Relaxed surfaces of PbHf2Ru (P4/nmm)

Miller indices refer to the conventional cell with roughly a = 3.3 Å, c = 14.7 Å. A slab's termination, or an adsorbate's site, needn't be the most stable one. Unless it was free, the lattice is the bulk crystal's, which may come from another functional.

A (001) slab with H added as an adsorbate (1 H, 16 Hf, 8 Pb and 8 Ru atoms), relaxed in r2SCAN with the first 16 atoms held:
33
Lattice="6.5111 0 0 0 6.5111 0 0 0 28.1431" pbc="T T F"
Pb 2.442 2.442 6.171
Pb 5.697 2.442 6.171
Pb 2.442 5.697 6.171
Pb 5.697 5.697 6.171
Hf 0.814 0.814 8.599
Hf 4.069 0.814 8.599
Hf 0.814 4.069 8.599
Hf 4.069 4.069 8.599
Ru 2.442 2.442 10.096
Ru 5.697 2.442 10.096
Ru 2.442 5.697 10.096
Ru 5.697 5.697 10.096
Hf 0.814 0.814 11.807
Hf 4.069 0.814 11.807
Hf 0.814 4.069 11.807
Hf 4.069 4.069 11.807
Hf 2.442 2.442 13.84
Hf 5.697 2.442 13.84
Hf 2.442 5.697 13.84
Hf 5.697 5.697 13.84
Ru 0.814 0.814 15.524
Ru 4.069 0.814 15.548
Ru 0.814 4.069 15.548
Ru 4.069 4.069 15.531
Hf 2.451 2.451 17.061
Hf 5.687 2.451 17.061
Hf 2.451 5.687 17.061
Hf 5.687 5.687 17.061
Pb 0.814 0.814 19.203
Pb 4.069 0.814 19.322
Pb 0.814 4.069 19.322
Pb 4.069 4.069 19.777
H 0.814 0.814 20.992

A (001) slab with H added as an adsorbate (1 H, 16 Hf, 8 Pb and 8 Ru atoms), relaxed in r2SCAN with the first 16 atoms held:
33
Lattice="6.5111 0 0 0 6.5111 0 0 0 28.1431" pbc="T T F"
Pb 2.442 2.442 6.171
Pb 5.697 2.442 6.171
Pb 2.442 5.697 6.171
Pb 5.697 5.697 6.171
Hf 0.814 0.814 8.599
Hf 4.069 0.814 8.599
Hf 0.814 4.069 8.599
Hf 4.069 4.069 8.599
Ru 2.442 2.442 10.096
Ru 5.697 2.442 10.096
Ru 2.442 5.697 10.096
Ru 5.697 5.697 10.096
Hf 0.814 0.814 11.807
Hf 4.069 0.814 11.807
Hf 0.814 4.069 11.807
Hf 4.069 4.069 11.807
Hf 2.441 2.442 13.843
Hf 5.698 2.442 13.842
Hf 2.441 5.697 13.842
Hf 5.698 5.697 13.839
Ru 4.076 0.807 15.544
Ru 4.076 4.076 15.544
Ru 0.807 0.807 15.552
Ru 0.807 4.076 15.552
Hf 2.444 2.442 17.027
Hf 5.695 2.442 17.054
Hf 2.443 5.697 17.054
Hf 5.694 5.697 17.062
H 2.445 2.442 18.976
Pb 0.796 0.797 19.511
Pb 4.086 0.797 19.515
Pb 0.796 4.086 19.511
Pb 4.086 4.086 19.515

A (001) slab (16 Hf, 8 Pb and 8 Ru atoms), relaxed in r2SCAN with the first 16 atoms held:
32
Lattice="6.5111 0 0 0 6.5111 0 0 0 28.1431" pbc="T T F"
Pb 2.442 2.442 6.171
Pb 5.697 2.442 6.171
Pb 2.442 5.697 6.171
Pb 5.697 5.697 6.171
Hf 0.814 0.814 8.599
Hf 4.069 0.814 8.599
Hf 0.814 4.069 8.599
Hf 4.069 4.069 8.599
Ru 2.442 2.442 10.096
Ru 5.697 2.442 10.096
Ru 2.442 5.697 10.096
Ru 5.697 5.697 10.096
Hf 0.814 0.814 11.807
Hf 4.069 0.814 11.807
Hf 0.814 4.069 11.807
Hf 4.069 4.069 11.807
Hf 2.433 2.433 13.839
Hf 5.706 2.433 13.839
Hf 2.433 5.706 13.839
Hf 5.706 5.706 13.839
Ru 4.069 0.814 15.547
Ru 0.814 4.069 15.547
Ru 4.069 4.069 15.493
Ru 0.814 0.814 15.601
Hf 2.482 2.482 17.052
Hf 5.657 2.482 17.052
Hf 2.482 5.657 17.052
Hf 5.657 5.657 17.052
Pb 0.814 0.814 19.065
Pb 4.069 0.814 19.483
Pb 0.814 4.069 19.483
Pb 4.069 4.069 19.82
